Relaxed structures from a DFT study of gaseous PF2Cl; name: chlorodifluorophosphine

They can include metastable forms and fragments. An ion may have rearranged or come apart. Learned potentials proposed many of the starting structures.

The neutral form of PF2Cl (1 Cl, 2 F and 1 P atoms, singlet), relaxed in ωB97X-D3(BJ):
4
pbc="F F F"
P -0.467 0.001 -0.437
F 0.853 -0.736 -0.89
F 0.172 1.416 -0.156
Cl -0.558 -0.681 1.483

The cation of PF2Cl (1 Cl, 2 F and 1 P atoms, charge +1, doublet), relaxed in ωB97X-D3(BJ):
4
pbc="F F F"
P -0.231 -0.037 -0.347
F 1.12 -0.593 -0.749
F -0.043 1.459 -0.195
Cl -0.846 -0.828 1.291

The anion of PF2Cl (1 Cl, 2 F and 1 P atoms, charge -1, doublet), relaxed in ωB97X-D3(BJ):
4
pbc="F F F"
P -0.226 -0.009 -0.443
F 0.735 -0.103 -1.827
F 1.08 -0.01 0.5
Cl -1.588 0.122 1.771
